Relaxed structures from a DFT study of the reaction BH2* → BH* + H* (decomposition of an adsorbed fragment; the group's H moves to a surface Si atom that is three or more bonds from its site, and its B atom bonds to a surface Si atom that is two bonds from its site) at the two atoms of one dimer (Si-BH2 and Si-H) on otherwise clean Si(001)-2×1, with one Ge atom just under the site

They can include metastable forms and reference structures, such as a clean host or a free molecule. Learned potentials proposed many of the starting structures, and made any amorphous part.

A slab (BGeH35Si111), relaxed in r2SCAN+rVV10 with the first 64 atoms held:
148
Lattice="15.3748 0 0 0 15.3748 0 0 0 25" pbc="T T F"
H 1.922 0.789 6
H 5.766 0.789 6
H 9.609 0.789 6
H 13.453 0.789 6
H 1.922 3.055 6
H 5.766 3.055 6
H 9.609 3.055 6
H 13.453 3.055 6
H 1.922 4.633 6
H 5.766 4.633 6
H 9.609 4.633 6
H 13.453 4.633 6
H 1.922 6.899 6
H 5.766 6.899 6
H 9.609 6.899 6
H 13.453 6.899 6
H 1.922 8.476 6
H 5.766 8.476 6
H 9.609 8.476 6
H 13.453 8.476 6
H 1.922 10.742 6
H 5.766 10.742 6
H 9.609 10.742 6
H 13.453 10.742 6
H 1.922 12.32 6
H 5.766 12.32 6
H 9.609 12.32 6
H 13.453 12.32 6
H 1.922 14.586 6
H 5.766 14.586 6
H 9.609 14.586 6
H 13.453 14.586 6
Si 1.922 1.922 6.968
Si 5.766 1.922 6.968
Si 9.609 1.922 6.968
Si 13.453 1.922 6.968
Si 1.922 5.766 6.968
Si 5.766 5.766 6.968
Si 9.609 5.766 6.968
Si 13.453 5.766 6.968
Si 1.922 9.609 6.968
Si 5.766 9.609 6.968
Si 9.609 9.609 6.968
Si 13.453 9.609 6.968
Si 1.922 13.453 6.968
Si 5.766 13.453 6.968
Si 9.609 13.453 6.968
Si 13.453 13.453 6.968
Si 0 1.922 8.327
Si 3.844 1.922 8.327
Si 7.687 1.922 8.327
Si 11.531 1.922 8.327
Si 0 5.766 8.327
Si 3.844 5.766 8.327
Si 7.687 5.766 8.327
Si 11.531 5.766 8.327
Si 0 9.609 8.327
Si 3.844 9.609 8.327
Si 7.687 9.609 8.327
Si 11.531 9.609 8.327
Si 0 13.453 8.327
Si 3.844 13.453 8.327
Si 7.687 13.453 8.327
Si 11.531 13.453 8.327
Si 15.309 0 9.681
Si 3.904 3.844 9.684
Si 7.67 3.846 9.69
Si 11.576 3.849 9.697
Si 15.349 3.843 9.685
Si 3.848 7.684 9.672
Si 7.638 7.688 9.68
Si 11.563 7.683 9.677
Si 15.314 7.686 9.678
Si 3.897 11.538 9.668
Si 7.68 11.531 9.684
Si 11.598 11.534 9.68
Si 15.36 11.533 9.681
Si 3.866 15.373 9.694
Si 7.629 15.372 9.691
Si 11.535 15.369 9.697
Si 1.889 0 10.941
Si 1.946 3.841 10.937
Si 1.89 7.688 10.941
Si 9.602 7.675 10.934
Si 1.954 11.534 10.937
Si 9.648 11.534 10.946
Si 9.619 3.855 10.978
Si 9.568 15.35 10.976
Si 5.793 3.84 11.145
Si 13.473 3.844 11.145
Si 5.728 7.678 11.105
Si 13.437 7.684 11.139
Si 13.489 11.535 11.135
Si 5.78 11.556 11.108
Si 13.423 15.372 11.141
Si 5.748 15.369 11.16
Si 9.76 9.597 12.229
Si 1.92 1.922 12.268
Si 9.602 1.915 12.281
Si 1.908 5.762 12.262
Si 9.633 5.789 12.3
Si 1.94 9.613 12.264
Si 9.594 13.425 12.323
Si 1.922 13.453 12.268
Si 13.449 1.917 12.549
Si 5.716 5.778 12.533
Si 5.708 9.618 12.46
Si 13.483 9.613 12.533
Si 13.449 13.452 12.549
Si 5.77 1.923 12.566
Si 13.445 5.764 12.554
Si 5.777 13.439 12.574
Si 7.807 9.607 13.518
Si 0.103 1.814 13.802
Si 7.799 1.804 13.824
Si 3.734 2.033 13.805
Si 11.421 2.005 13.803
Si 3.712 5.655 13.8
Si 11.419 5.716 13.812
Si 0.1 5.872 13.8
Si 0.124 9.508 13.792
Si 3.747 9.725 13.812
Si 11.484 9.691 13.798
Si 3.737 13.345 13.803
Si 11.438 13.319 13.823
Si 0.104 13.559 13.802
Ge 7.739 5.88 13.868
Si 7.791 13.479 13.879
Si 2.854 0.001 14.537
Si 0.987 3.844 14.536
Si 2.854 7.693 14.532
Si 1 11.535 14.537
Si 10.547 15.341 14.545
Si 8.721 3.821 14.591
Si 8.689 11.434 14.712
Si 10.943 7.72 14.961
Si 8.561 7.836 15.03
Si 10.941 3.851 15.224
Si 0.63 -0.001 15.257
Si 3.211 3.844 15.269
Si 0.633 7.692 15.252
Si 3.225 11.539 15.273
Si 10.996 11.491 15.285
Si 8.33 15.35 15.261
B 7.689 9.529 15.639
H 6.517 9.635 15.847
H 8.452 10.212 16.325
H 11.429 7.727 16.372

A slab (BGeH35Si111), relaxed in r2SCAN+rVV10 with the first 64 atoms held:
148
Lattice="15.3748 0 0 0 15.3748 0 0 0 25" pbc="T T F"
H 1.922 0.789 6
H 5.766 0.789 6
H 9.609 0.789 6
H 13.453 0.789 6
H 1.922 3.055 6
H 5.766 3.055 6
H 9.609 3.055 6
H 13.453 3.055 6
H 1.922 4.633 6
H 5.766 4.633 6
H 9.609 4.633 6
H 13.453 4.633 6
H 1.922 6.899 6
H 5.766 6.899 6
H 9.609 6.899 6
H 13.453 6.899 6
H 1.922 8.476 6
H 5.766 8.476 6
H 9.609 8.476 6
H 13.453 8.476 6
H 1.922 10.742 6
H 5.766 10.742 6
H 9.609 10.742 6
H 13.453 10.742 6
H 1.922 12.32 6
H 5.766 12.32 6
H 9.609 12.32 6
H 13.453 12.32 6
H 1.922 14.586 6
H 5.766 14.586 6
H 9.609 14.586 6
H 13.453 14.586 6
Si 1.922 1.922 6.968
Si 5.766 1.922 6.968
Si 9.609 1.922 6.968
Si 13.453 1.922 6.968
Si 1.922 5.766 6.968
Si 5.766 5.766 6.968
Si 9.609 5.766 6.968
Si 13.453 5.766 6.968
Si 1.922 9.609 6.968
Si 5.766 9.609 6.968
Si 9.609 9.609 6.968
Si 13.453 9.609 6.968
Si 1.922 13.453 6.968
Si 5.766 13.453 6.968
Si 9.609 13.453 6.968
Si 13.453 13.453 6.968
Si 0 1.922 8.327
Si 3.844 1.922 8.327
Si 7.687 1.922 8.327
Si 11.531 1.922 8.327
Si 0 5.766 8.327
Si 3.844 5.766 8.327
Si 7.687 5.766 8.327
Si 11.531 5.766 8.327
Si 0 9.609 8.327
Si 3.844 9.609 8.327
Si 7.687 9.609 8.327
Si 11.531 9.609 8.327
Si 0 13.453 8.327
Si 3.844 13.453 8.327
Si 7.687 13.453 8.327
Si 11.531 13.453 8.327
Si 3.91 0 9.682
Si 7.675 0 9.688
Si 11.596 0 9.682
Si 15.36 0 9.686
Si 3.861 3.842 9.685
Si 7.63 3.845 9.69
Si 11.544 3.842 9.686
Si 15.312 3.842 9.679
Si 3.902 7.689 9.679
Si 7.659 7.687 9.679
Si 11.59 7.688 9.677
Si 15.356 7.688 9.684
Si 3.866 11.531 9.687
Si 7.631 11.53 9.689
Si 11.547 11.532 9.685
Si 15.317 11.533 9.678
Si 1.955 0 10.941
Si 9.646 0.001 10.944
Si 1.891 3.843 10.938
Si 1.95 7.688 10.94
Si 9.63 7.684 10.923
Si 1.895 11.531 10.939
Si 9.585 3.847 10.961
Si 9.585 11.527 10.956
Si 5.795 0.002 11.144
Si 13.482 0 11.143
Si 5.736 3.841 11.144
Si 13.425 3.838 11.134
Si 5.781 7.691 11.139
Si 13.475 7.687 11.135
Si 5.743 11.528 11.149
Si 13.43 11.54 11.13
Si 1.922 1.923 12.268
Si 9.615 1.918 12.282
Si 1.909 5.765 12.264
Si 9.585 5.78 12.259
Si 1.923 9.61 12.268
Si 9.585 9.591 12.256
Si 1.923 13.452 12.267
Si 9.613 13.456 12.277
Si 5.73 5.768 12.538
Si 13.457 5.76 12.536
Si 13.467 9.619 12.529
Si 5.767 1.92 12.558
Si 13.453 1.922 12.55
Si 5.772 9.605 12.56
Si 5.764 13.456 12.553
Si 13.452 13.452 12.553
Si 3.735 1.817 13.808
Si 11.435 1.799 13.818
Si 0.104 2.031 13.802
Si 7.796 2.01 13.817
Si 0.099 5.654 13.801
Ge 7.776 5.728 13.82
Si 11.418 5.803 13.762
Si 3.718 5.876 13.8
Si 3.738 9.501 13.805
Si 11.428 9.577 13.751
Si 0.106 9.722 13.801
Si 7.816 9.661 13.791
Si 0.107 13.344 13.801
Si 7.792 13.358 13.808
Si 3.735 13.562 13.806
Si 11.429 13.573 13.818
Si 0.982 0.001 14.538
Si 2.843 3.845 14.538
Si 10.502 3.8 14.542
Si 0.98 7.687 14.531
Si 2.852 11.531 14.537
Si 10.497 11.567 14.536
Si 8.697 15.369 14.55
Si 8.365 7.71 15.043
Si 10.761 7.699 15.011
Si 8.284 11.515 15.223
Si 3.204 0.001 15.261
Si 0.619 3.843 15.266
Si 8.297 3.829 15.263
Si 3.199 7.688 15.261
Si 0.627 11.533 15.264
Si 10.923 15.373 15.289
H 11.364 7.702 16.374
B 7.521 8.1 16.795
H 6.366 7.842 16.959
H 8.118 8.659 17.663

A slab (BGeH35Si111), relaxed in r2SCAN+rVV10 with the first 64 atoms held:
148
Lattice="15.3748 0 0 0 15.3748 0 0 0 22.5" pbc="T T F"
H 1.922 0.789 6
H 5.766 0.789 6
H 9.609 0.789 6
H 13.453 0.789 6
H 1.922 3.055 6
H 5.766 3.055 6
H 9.609 3.055 6
H 13.453 3.055 6
H 1.922 4.633 6
H 5.766 4.633 6
H 9.609 4.633 6
H 13.453 4.633 6
H 1.922 6.899 6
H 5.766 6.899 6
H 9.609 6.899 6
H 13.453 6.899 6
H 1.922 8.476 6
H 5.766 8.476 6
H 9.609 8.476 6
H 13.453 8.476 6
H 1.922 10.742 6
H 5.766 10.742 6
H 9.609 10.742 6
H 13.453 10.742 6
H 1.922 12.32 6
H 5.766 12.32 6
H 9.609 12.32 6
H 13.453 12.32 6
H 1.922 14.586 6
H 5.766 14.586 6
H 9.609 14.586 6
H 13.453 14.586 6
Si 1.922 1.922 6.968
Si 5.766 1.922 6.968
Si 9.609 1.922 6.968
Si 13.453 1.922 6.968
Si 1.922 5.766 6.968
Si 5.766 5.766 6.968
Si 9.609 5.766 6.968
Si 13.453 5.766 6.968
Si 1.922 9.609 6.968
Si 5.766 9.609 6.968
Si 9.609 9.609 6.968
Si 13.453 9.609 6.968
Si 1.922 13.453 6.968
Si 5.766 13.453 6.968
Si 9.609 13.453 6.968
Si 13.453 13.453 6.968
Si 0 1.922 8.327
Si 3.844 1.922 8.327
Si 7.687 1.922 8.327
Si 11.531 1.922 8.327
Si 0 5.766 8.327
Si 3.844 5.766 8.327
Si 7.687 5.766 8.327
Si 11.531 5.766 8.327
Si 0 9.609 8.327
Si 3.844 9.609 8.327
Si 7.687 9.609 8.327
Si 11.531 9.609 8.327
Si 0 13.453 8.327
Si 3.844 13.453 8.327
Si 7.687 13.453 8.327
Si 11.531 13.453 8.327
Si 15.316 0.002 9.679
Si 3.9 3.847 9.693
Si 7.667 3.847 9.693
Si 11.564 3.85 9.701
Si 15.349 3.843 9.691
Si 3.853 7.68 9.665
Si 7.638 7.687 9.679
Si 11.559 7.679 9.673
Si 15.326 7.683 9.671
Si 3.888 11.54 9.669
Si 7.674 11.533 9.681
Si 11.591 11.539 9.673
Si 15.367 11.535 9.681
Si 3.874 15.371 9.697
Si 7.635 15.37 9.695
Si 11.532 15.368 9.702
Si 1.895 0.003 10.938
Si 1.899 7.686 10.935
Si 9.602 7.669 10.934
Si 9.645 11.539 10.939
Si 1.94 3.847 10.956
Si 9.61 3.865 10.992
Si 1.949 11.53 10.955
Si 9.57 15.345 10.994
Si 13.43 0.009 11.135
Si 13.464 3.84 11.143
Si 5.728 7.667 11.099
Si 13.446 7.672 11.116
Si 13.485 11.548 11.115
Si 5.772 11.558 11.101
Si 5.795 3.846 11.155
Si 5.757 15.363 11.168
Si 9.713 9.602 12.21
Si 1.92 1.918 12.275
Si 9.599 1.919 12.289
Si 1.941 5.777 12.269
Si 9.607 5.798 12.327
Si 1.98 9.598 12.264
Si 9.555 13.408 12.338
Si 1.926 13.461 12.273
Si 5.707 9.613 12.429
Si 13.42 5.764 12.546
Si 13.5 9.612 12.48
Si 13.48 13.461 12.535
Si 5.773 1.922 12.566
Si 13.449 1.92 12.56
Si 5.724 5.78 12.552
Si 5.787 13.431 12.586
Si 7.789 9.63 13.481
Si 0.122 9.577 13.749
Si 11.504 9.595 13.724
Si 0.105 1.805 13.813
Si 7.797 1.82 13.831
Si 3.74 2.023 13.808
Si 11.417 2.026 13.814
Si 3.71 5.707 13.799
Si 11.402 5.72 13.826
Si 0.085 5.802 13.765
Si 3.757 9.667 13.793
Si 3.744 13.351 13.805
Si 11.456 13.419 13.78
Si 0.117 13.577 13.815
Ge 7.731 5.932 13.928
Si 7.789 13.403 13.92
Si 1.028 3.815 14.538
Si 1.046 11.567 14.529
Si 2.857 15.373 14.55
Si 10.507 0.015 14.566
Si 8.702 3.849 14.608
Si 0.821 7.69 14.946
Si 10.807 11.48 14.9
Si 3.219 7.692 14.972
Si 10.902 7.715 14.979
Si 8.45 11.367 15.035
Si 8.525 7.943 15.082
Si 3.24 3.859 15.234
Si 10.928 3.86 15.238
Si 3.259 11.513 15.225
Si 8.299 15.338 15.245
Si 0.63 0.004 15.281
B 7.628 9.637 15.606
H 6.446 9.618 15.803
H 3.713 7.691 16.379
H 11.45 7.766 16.366

A slab (BGeH35Si111, net moment 2 μB), relaxed in r2SCAN+rVV10 with the first 64 atoms held:
148
Lattice="15.3748 0 0 0 15.3748 0 0 0 22.5" pbc="T T F"
H 1.922 0.789 6
H 5.766 0.789 6
H 9.609 0.789 6
H 13.453 0.789 6
H 1.922 3.055 6
H 5.766 3.055 6
H 9.609 3.055 6
H 13.453 3.055 6
H 1.922 4.633 6
H 5.766 4.633 6
H 9.609 4.633 6
H 13.453 4.633 6
H 1.922 6.899 6
H 5.766 6.899 6
H 9.609 6.899 6
H 13.453 6.899 6
H 1.922 8.476 6
H 5.766 8.476 6
H 9.609 8.476 6
H 13.453 8.476 6
H 1.922 10.742 6
H 5.766 10.742 6
H 9.609 10.742 6
H 13.453 10.742 6
H 1.922 12.32 6
H 5.766 12.32 6
H 9.609 12.32 6
H 13.453 12.32 6
H 1.922 14.586 6
H 5.766 14.586 6
H 9.609 14.586 6
H 13.453 14.586 6
Si 1.922 1.922 6.968
Si 5.766 1.922 6.968
Si 9.609 1.922 6.968
Si 13.453 1.922 6.968
Si 1.922 5.766 6.968
Si 5.766 5.766 6.968
Si 9.609 5.766 6.968
Si 13.453 5.766 6.968
Si 1.922 9.609 6.968
Si 5.766 9.609 6.968
Si 9.609 9.609 6.968
Si 13.453 9.609 6.968
Si 1.922 13.453 6.968
Si 5.766 13.453 6.968
Si 9.609 13.453 6.968
Si 13.453 13.453 6.968
Si 0 1.922 8.327
Si 3.844 1.922 8.327
Si 7.687 1.922 8.327
Si 11.531 1.922 8.327
Si 0 5.766 8.327
Si 3.844 5.766 8.327
Si 7.687 5.766 8.327
Si 11.531 5.766 8.327
Si 0 9.609 8.327
Si 3.844 9.609 8.327
Si 7.687 9.609 8.327
Si 11.531 9.609 8.327
Si 0 13.453 8.327
Si 3.844 13.453 8.327
Si 7.687 13.453 8.327
Si 11.531 13.453 8.327
Si 15.315 0.002 9.679
Si 3.9 3.847 9.693
Si 7.667 3.847 9.693
Si 11.565 3.85 9.7
Si 15.35 3.843 9.691
Si 3.853 7.68 9.665
Si 7.638 7.686 9.678
Si 11.559 7.679 9.673
Si 15.325 7.683 9.671
Si 3.888 11.54 9.669
Si 7.674 11.533 9.681
Si 11.591 11.539 9.673
Si 15.367 11.535 9.681
Si 3.874 15.371 9.697
Si 7.635 15.37 9.695
Si 11.532 15.368 9.702
Si 1.895 0.003 10.938
Si 1.899 7.686 10.935
Si 9.601 7.667 10.934
Si 9.646 11.539 10.94
Si 1.94 3.847 10.956
Si 9.61 3.864 10.991
Si 1.949 11.531 10.955
Si 9.57 15.345 10.995
Si 13.43 0.009 11.135
Si 13.464 3.84 11.143
Si 5.728 7.668 11.099
Si 13.445 7.672 11.116
Si 13.485 11.548 11.115
Si 5.772 11.558 11.101
Si 5.795 3.846 11.155
Si 5.757 15.363 11.168
Si 9.713 9.601 12.209
Si 1.921 1.918 12.275
Si 9.599 1.918 12.289
Si 1.941 5.777 12.269
Si 9.607 5.796 12.327
Si 1.98 9.598 12.264
Si 9.556 13.408 12.339
Si 1.927 13.462 12.273
Si 5.708 9.614 12.429
Si 13.42 5.764 12.546
Si 13.5 9.612 12.48
Si 13.481 13.461 12.535
Si 5.774 1.922 12.566
Si 13.449 1.92 12.561
Si 5.725 5.78 12.552
Si 5.787 13.432 12.586
Si 7.79 9.633 13.481
Si 0.122 9.577 13.75
Si 11.504 9.595 13.723
Si 0.106 1.804 13.813
Si 7.798 1.821 13.83
Si 3.74 2.022 13.808
Si 11.417 2.026 13.814
Si 3.71 5.707 13.799
Si 11.402 5.72 13.826
Si 0.085 5.801 13.765
Si 3.757 9.667 13.793
Si 3.745 13.352 13.805
Si 11.457 13.419 13.782
Si 0.118 13.577 13.815
Ge 7.731 5.932 13.929
Si 7.789 13.404 13.92
Si 1.028 3.814 14.537
Si 1.047 11.566 14.529
Si 10.507 0.015 14.567
Si 8.703 3.849 14.608
Si 2.857 15.373 14.551
Si 0.821 7.69 14.945
Si 10.807 11.48 14.902
Si 3.22 7.692 14.971
Si 10.902 7.715 14.978
Si 8.449 11.368 15.038
Si 8.525 7.943 15.08
Si 3.241 3.858 15.234
Si 10.928 3.86 15.239
Si 3.26 11.514 15.225
Si 8.299 15.339 15.245
Si 0.63 0.004 15.281
B 7.629 9.637 15.607
H 6.446 9.618 15.805
H 3.713 7.692 16.379
H 11.449 7.766 16.365

A slab (BGeH35Si111), relaxed in r2SCAN+rVV10 with the first 64 atoms held:
148
Lattice="15.3748 0 0 0 15.3748 0 0 0 22.5" pbc="T T F"
H 1.922 0.789 6
H 5.766 0.789 6
H 9.609 0.789 6
H 13.453 0.789 6
H 1.922 3.055 6
H 5.766 3.055 6
H 9.609 3.055 6
H 13.453 3.055 6
H 1.922 4.633 6
H 5.766 4.633 6
H 9.609 4.633 6
H 13.453 4.633 6
H 1.922 6.899 6
H 5.766 6.899 6
H 9.609 6.899 6
H 13.453 6.899 6
H 1.922 8.476 6
H 5.766 8.476 6
H 9.609 8.476 6
H 13.453 8.476 6
H 1.922 10.742 6
H 5.766 10.742 6
H 9.609 10.742 6
H 13.453 10.742 6
H 1.922 12.32 6
H 5.766 12.32 6
H 9.609 12.32 6
H 13.453 12.32 6
H 1.922 14.586 6
H 5.766 14.586 6
H 9.609 14.586 6
H 13.453 14.586 6
Si 1.922 1.922 6.968
Si 5.766 1.922 6.968
Si 9.609 1.922 6.968
Si 13.453 1.922 6.968
Si 1.922 5.766 6.968
Si 5.766 5.766 6.968
Si 9.609 5.766 6.968
Si 13.453 5.766 6.968
Si 1.922 9.609 6.968
Si 5.766 9.609 6.968
Si 9.609 9.609 6.968
Si 13.453 9.609 6.968
Si 1.922 13.453 6.968
Si 5.766 13.453 6.968
Si 9.609 13.453 6.968
Si 13.453 13.453 6.968
Si 0 1.922 8.327
Si 3.844 1.922 8.327
Si 7.687 1.922 8.327
Si 11.531 1.922 8.327
Si 0 5.766 8.327
Si 3.844 5.766 8.327
Si 7.687 5.766 8.327
Si 11.531 5.766 8.327
Si 0 9.609 8.327
Si 3.844 9.609 8.327
Si 7.687 9.609 8.327
Si 11.531 9.609 8.327
Si 0 13.453 8.327
Si 3.844 13.453 8.327
Si 7.687 13.453 8.327
Si 11.531 13.453 8.327
Si 15.309 0 9.68
Si 3.905 3.843 9.685
Si 7.669 3.846 9.691
Si 11.575 3.849 9.696
Si 15.35 3.843 9.684
Si 3.849 7.683 9.672
Si 7.637 7.688 9.681
Si 11.563 7.683 9.676
Si 15.315 7.686 9.678
Si 3.898 11.539 9.668
Si 7.68 11.531 9.685
Si 11.599 11.534 9.679
Si 15.362 11.533 9.68
Si 3.867 15.373 9.696
Si 7.628 15.372 9.691
Si 11.534 15.369 9.696
Si 1.889 0.001 10.94
Si 1.946 3.842 10.937
Si 1.891 7.688 10.941
Si 9.601 7.675 10.933
Si 1.955 11.535 10.937
Si 9.648 11.534 10.946
Si 9.618 3.855 10.978
Si 9.568 15.35 10.977
Si 5.794 3.838 11.149
Si 13.473 3.846 11.142
Si 5.728 7.676 11.106
Si 13.437 7.685 11.137
Si 13.49 11.534 11.133
Si 5.78 11.558 11.11
Si 13.423 15.371 11.138
Si 5.749 15.37 11.163
Si 9.762 9.598 12.227
Si 1.915 1.923 12.267
Si 9.602 1.915 12.282
Si 1.907 5.763 12.263
Si 9.633 5.789 12.299
Si 1.941 9.613 12.264
Si 9.595 13.425 12.324
Si 1.92 13.454 12.267
Si 13.449 1.918 12.544
Si 5.717 5.776 12.538
Si 5.707 9.618 12.46
Si 13.485 9.613 12.531
Si 13.451 13.451 12.544
Si 5.771 1.922 12.574
Si 13.445 5.765 12.551
Si 5.777 13.44 12.579
Si 7.809 9.604 13.514
Si 0.098 1.815 13.802
Si 7.804 1.801 13.831
Si 3.728 2.032 13.805
Si 11.424 2.007 13.799
Si 3.711 5.653 13.802
Si 11.421 5.716 13.81
Si 0.097 5.875 13.8
Si 0.125 9.508 13.791
Si 3.747 9.725 13.813
Si 11.487 9.691 13.796
Si 3.733 13.347 13.804
Si 11.442 13.316 13.819
Si 0.102 13.561 13.801
Ge 7.743 5.876 13.871
Si 7.794 13.48 13.882
Si 2.841 0.001 14.536
Si 0.978 3.845 14.539
Si 2.853 7.692 14.532
Si 0.997 11.537 14.536
Si 10.565 15.341 14.544
Si 8.733 3.818 14.594
Si 8.695 11.432 14.708
Si 10.946 7.72 14.959
Si 8.563 7.837 15.028
Si 10.956 3.851 15.227
Si 0.617 0 15.262
Si 3.203 3.842 15.27
Si 0.632 7.694 15.253
Si 3.222 11.539 15.272
Si 11.001 11.49 15.284
Si 8.35 15.346 15.264
B 7.694 9.535 15.633
H 6.522 9.641 15.845
H 8.457 10.22 16.318
H 11.432 7.728 16.371

A slab (BGeH35Si111), relaxed in r2SCAN+rVV10 with the first 64 atoms held:
148
Lattice="15.3748 0 0 0 15.3748 0 0 0 22.5" pbc="T T F"
H 1.922 0.789 6
H 5.766 0.789 6
H 9.609 0.789 6
H 13.453 0.789 6
H 1.922 3.055 6
H 5.766 3.055 6
H 9.609 3.055 6
H 13.453 3.055 6
H 1.922 4.633 6
H 5.766 4.633 6
H 9.609 4.633 6
H 13.453 4.633 6
H 1.922 6.899 6
H 5.766 6.899 6
H 9.609 6.899 6
H 13.453 6.899 6
H 1.922 8.476 6
H 5.766 8.476 6
H 9.609 8.476 6
H 13.453 8.476 6
H 1.922 10.742 6
H 5.766 10.742 6
H 9.609 10.742 6
H 13.453 10.742 6
H 1.922 12.32 6
H 5.766 12.32 6
H 9.609 12.32 6
H 13.453 12.32 6
H 1.922 14.586 6
H 5.766 14.586 6
H 9.609 14.586 6
H 13.453 14.586 6
Si 1.922 1.922 6.968
Si 5.766 1.922 6.968
Si 9.609 1.922 6.968
Si 13.453 1.922 6.968
Si 1.922 5.766 6.968
Si 5.766 5.766 6.968
Si 9.609 5.766 6.968
Si 13.453 5.766 6.968
Si 1.922 9.609 6.968
Si 5.766 9.609 6.968
Si 9.609 9.609 6.968
Si 13.453 9.609 6.968
Si 1.922 13.453 6.968
Si 5.766 13.453 6.968
Si 9.609 13.453 6.968
Si 13.453 13.453 6.968
Si 0 1.922 8.327
Si 3.844 1.922 8.327
Si 7.687 1.922 8.327
Si 11.531 1.922 8.327
Si 0 5.766 8.327
Si 3.844 5.766 8.327
Si 7.687 5.766 8.327
Si 11.531 5.766 8.327
Si 0 9.609 8.327
Si 3.844 9.609 8.327
Si 7.687 9.609 8.327
Si 11.531 9.609 8.327
Si 0 13.453 8.327
Si 3.844 13.453 8.327
Si 7.687 13.453 8.327
Si 11.531 13.453 8.327
Si 15.331 0.002 9.675
Si 3.888 3.849 9.687
Si 11.57 3.849 9.707
Si 15.349 3.842 9.693
Si 7.656 3.85 9.694
Si 3.841 7.681 9.676
Si 7.625 7.688 9.679
Si 11.568 7.68 9.676
Si 15.334 7.683 9.668
Si 3.868 11.539 9.663
Si 7.647 11.53 9.674
Si 11.587 11.54 9.681
Si 15.362 11.538 9.68
Si 3.878 15.372 9.689
Si 7.655 15.363 9.705
Si 11.562 15.365 9.696
Si 1.908 0.006 10.937
Si 9.598 7.648 10.919
Si 9.615 11.523 10.923
Si 1.938 3.858 10.958
Si 9.602 3.86 10.988
Si 1.89 7.686 10.956
Si 1.939 11.521 10.958
Si 9.614 15.332 10.998
Si 13.453 0.017 11.135
Si 5.778 3.868 11.147
Si 5.722 7.673 11.111
Si 13.458 7.667 11.113
Si 5.747 11.543 11.094
Si 13.484 11.547 11.126
Si 13.468 3.847 11.158
Si 5.765 15.37 11.156
Si 9.683 9.585 12.191
Si 1.92 1.922 12.264
Si 9.653 1.911 12.284
Si 1.92 5.769 12.288
Si 9.613 5.791 12.337
Si 1.953 9.607 12.282
Si 1.92 13.461 12.255
Si 9.582 13.371 12.357
Si 5.732 1.937 12.537
Si 5.66 9.617 12.453
Si 13.574 9.604 12.476
Si 13.502 13.47 12.537
Si 13.46 1.921 12.569
Si 5.684 5.791 12.571
Si 13.479 5.774 12.561
Si 5.729 13.43 12.554
Si 7.762 9.64 13.485
Si 11.546 9.556 13.654
Si 0.121 1.826 13.806
Si 7.772 1.939 13.768
Si 11.422 1.944 13.82
Si 3.723 2.046 13.812
Si 3.674 5.745 13.826
Si 11.441 5.748 13.805
Si 0.117 5.906 13.831
Si 0.151 9.471 13.822
Si 3.712 9.636 13.821
Si 3.715 13.343 13.805
Si 0.135 13.566 13.81
Si 11.5 13.572 13.835
Ge 7.714 5.943 13.925
Si 7.718 13.308 13.891
Si 2.859 0.009 14.538
Si 0.993 3.871 14.529
Si 1.003 11.514 14.518
Si 10.724 11.525 14.527
Si 8.779 3.904 14.585
Si 8.71 15.327 14.567
Si 3.082 7.695 15.019
Si 10.91 7.731 14.974
Si 8.538 7.939 15.068
Si 8.448 11.363 15.064
Si 10.926 0.045 15.175
Si 3.213 3.876 15.235
Si 10.988 3.855 15.169
Si 3.221 11.508 15.22
Si 0.639 0.011 15.264
Si 0.65 7.691 15.322
B 7.644 9.615 15.608
H 6.47 9.626 15.846
H 3.746 7.696 16.358
H 11.466 7.822 16.354
